Relaxed crystal structures

Ni19Ge12 (C2), relaxed in r2SCAN:
{"group": "C2", "cell": {"a": 11.53, "b": 6.644, "c": 9.98, "beta": 90.02}, "sites": [["Ni", "2a", 0, 0, 0], ["Ni", "4c", -0.0007, 0.3291, 0.2417], ["Ni", "4c", 0.0046, 0.67, 0.626], ["Ni", "4c", 0.0126, 0.6636, 0.8773], ["Ni", "4c", 0.1591, 0.1526, 0.6257], ["Ni", "4c", 0.1602, 0.161, 0.374], ["Ni", "4c", 0.1658, 0.8267, 0.2478], ["Ni", "4c", 0.1702, 0.4976, 0.4995], ["Ni", "4c", 0.172, 0.1479, 0.8768], ["Ni", "4c", 0.1778, 0.1732, 0.1238], ["Ge", "2a", 0, 0.35, 0], ["Ge", "2b", 0, 0.3075, 0.5], ["Ge", "4c", 0.0154, 0.9795, 0.7524], ["Ge", "4c", 0.1492, 0.8449, 0.4979], ["Ge", "4c", 0.1683, 0.5241, 0.7478], ["Ge", "4c", 0.1754, 0.8233, 0.0041], ["Ge", "4c", 0.1817, 0.4791, 0.2518]]}

Y2NiGe6 (Amm2), relaxed in r2SCAN:
{"group": "Amm2", "cell": {"a": 4.046, "b": 3.974, "c": 21.409}, "sites": [["Y", "2a", 0, 0, 0], ["Y", "2a", 0, 0, 0.3341], ["Ni", "2b", 0.5, 0, 0.5576], ["Ge", "2a", 0, 0, 0.6133], ["Ge", "2a", 0, 0, 0.7285], ["Ge", "2b", 0.5, 0, 0.1139], ["Ge", "2b", 0.5, 0, 0.2298], ["Ge", "2b", 0.5, 0, 0.4506], ["Ge", "2b", 0.5, 0, 0.878]]}

Y2NiGe6 (Cmce), relaxed in r2SCAN:
{"group": "Cmce", "cell": {"a": 8.053, "b": 7.922, "c": 21.328}, "sites": [["Y", "16g", 0.2506, 0.375, 0.0819], ["Ni", "8f", 0, 0.1244, 0.1429], ["Ge", "16g", 0.2696, 0.1243, 0.1921], ["Ge", "8f", 0, 0.1271, 0.0336], ["Ge", "8f", 0, 0.1226, 0.4606], ["Ge", "8f", 0, 0.3951, 0.1919], ["Ge", "8f", 0, 0.3533, 0.3082]]}

LaCo5Ge3 (Cmcm), relaxed in r2SCAN:
{"group": "Cmcm", "cell": {"a": 3.973, "b": 12.238, "c": 11.196}, "sites": [["La", "4c", 0, 0.1875, 0.25], ["Co", "4a", 0, 0, 0], ["Co", "8f", 0, 0.1847, 0.559], ["Co", "8f", 0, 0.4577, 0.1457], ["Ge", "4c", 0, 0.9008, 0.25], ["Ge", "8f", 0, 0.371, 0.5432]]}

LaCo5Ge3 (Pnma), relaxed in r2SCAN:
{"group": "Pnma", "cell": {"a": 19.384, "b": 4.04, "c": 6.818}, "sites": [["La", "4c", 0.144, 0.25, 0.8784], ["Co", "4c", 0.3022, 0.25, 0.6954], ["Co", "4c", 0.4995, 0.25, 0.3444], ["Co", "4c", 0.0121, 0.25, 0.6025], ["Co", "4c", 0.1049, 0.25, 0.3646], ["Co", "4c", 0.2927, 0.25, 0.0496], ["Ge", "4c", 0.4114, 0.25, 0.091], ["Ge", "4c", 0.2346, 0.25, 0.3694], ["Ge", "4c", 0.4289, 0.25, 0.6399]]}

Hf5Ge2Sb2 (Cmce), relaxed in r2SCAN:
{"group": "Cmce", "cell": {"a": 14.078, "b": 7.289, "c": 7.237}, "sites": [["Hf", "4a", 0, 0, 0], ["Hf", "16g", 0.1265, 0.1605, 0.3349], ["Ge", "8f", 0, 0.1339, 0.6318], ["Sb", "8d", 0.2061, 0, 0]]}

Sr3GaGe3 (C2/m), relaxed in r2SCAN:
{"group": "C2/m", "cell": {"a": 11.684, "b": 4.677, "c": 14.597, "beta": 109.62}, "sites": [["Sr", "4i", 0.0195, 0, 0.3843], ["Sr", "4i", 0.105, 0, 0.9231], ["Sr", "4i", 0.2311, 0, 0.2281], ["Ga", "4i", 0.2802, 0, 0.6067], ["Ge", "4i", 0.3332, 0, 0.4489], ["Ge", "4i", 0.4007, 0, 0.924], ["Ge", "4i", 0.4749, 0, 0.7719]]}

Sr3GaGe3 (Imm2), relaxed in r2SCAN:
{"group": "Imm2", "cell": {"a": 4.799, "b": 4.186, "c": 18.985}, "sites": [["Sr", "2a", 0, 0, 0], ["Sr", "2b", 0, 0.5, 0.1861], ["Sr", "2b", 0, 0.5, 0.8213], ["Ga", "2a", 0, 0, 0.5697], ["Ge", "2a", 0, 0, 0.4383], ["Ge", "2b", 0, 0.5, 0.6432], ["Ge", "2b", 0, 0.5, 0.3586]]}
